Relaxed structures: P-3m1 CaI2(0001) on R-3m RbLaSe2(0001)

2 cells of CaI2(0001) on 2 of RbLaSe2(0001), with [11-20] along [11-20]; the film is strained by −0.7% and −0.7% in the plane and +0.7% along its normal. The learned potential PET-MAD placed the film on the substrate, for up to three pairs of terminations. DFT then relaxed up to 6 Å on each side of the interface, with the rest of the substrate held and the rest of the film rigid, and the same atoms of each slab alone.

The interface (6 Ca, 12 I, 6 La, 6 Rb and 12 Se atoms), relaxed in r2SCAN+rVV10:
42
Lattice="-2.2214 3.8476 0 -6.6642 -3.8476 0 0 0 57.6" pbc="T T F"
Rb -4.475 -0.021 7.145
Se -2.232 -1.287 9.145
Se -6.664 -1.282 9.186
La -2.203 1.293 10.746
La -4.468 -2.577 10.786
Se -4.443 0 12.377
Se 0 0 12.377
Rb -6.664 -1.282 14.705
Rb -2.221 -1.282 14.705
Se -4.443 -2.565 17.034
Se -2.221 1.282 17.034
La -4.443 0 18.649
La 0 0 18.649
Se -6.664 -1.282 20.263
Se -2.221 -1.282 20.263
Rb -4.443 -2.565 22.591
Rb -2.221 1.282 22.591
Se -6.649 -3.837 24.907
Se -4.465 -0.011 24.909
La -6.691 -1.296 26.546
La -2.205 -1.271 26.492
Se -4.442 -2.562 28.147
Se -2.231 1.279 28.109
Rb -4.423 0.015 30.089
I -6.697 -1.291 32.887
I -2.211 -1.266 32.922
Ca -4.469 -2.569 34.668
Ca -2.217 1.295 34.716
I -4.46 0.001 36.458
I -0.005 0.008 36.491
I -6.673 -1.274 39.921
I -2.23 -1.274 39.921
Ca -4.452 -2.556 41.713
Ca -2.23 1.292 41.713
I -4.452 0.009 43.504
I -0.009 0.009 43.504
I -6.677 -1.277 46.956
I -2.234 -1.277 46.956
Ca -4.457 -2.562 48.748
Ca -2.236 1.285 48.748
I -4.456 0.007 50.53
I -0.013 0.007 50.53

The strained slab of P-3m1 CaI2(0001) alone (6 Ca and 12 I atoms), relaxed in r2SCAN+rVV10:
18
Lattice="-2.2214 3.8476 0 -6.6642 -3.8476 0 0 0 30.72" pbc="T T F"
I -6.685 -1.265 6.543
I -2.246 -1.266 6.541
Ca -4.466 -2.544 8.328
Ca -2.243 1.3 8.326
I -4.464 0.024 10.115
I -0.022 0.019 10.117
I -6.683 -1.273 13.571
I -2.24 -1.273 13.571
Ca -4.461 -2.555 15.362
Ca -2.24 1.292 15.362
I -4.461 0.01 17.154
I -0.018 0.01 17.154
I -6.687 -1.276 20.605
I -2.244 -1.276 20.605
Ca -4.467 -2.562 22.397
Ca -2.245 1.286 22.397
I -4.465 0.007 24.179
I -0.022 0.007 24.179
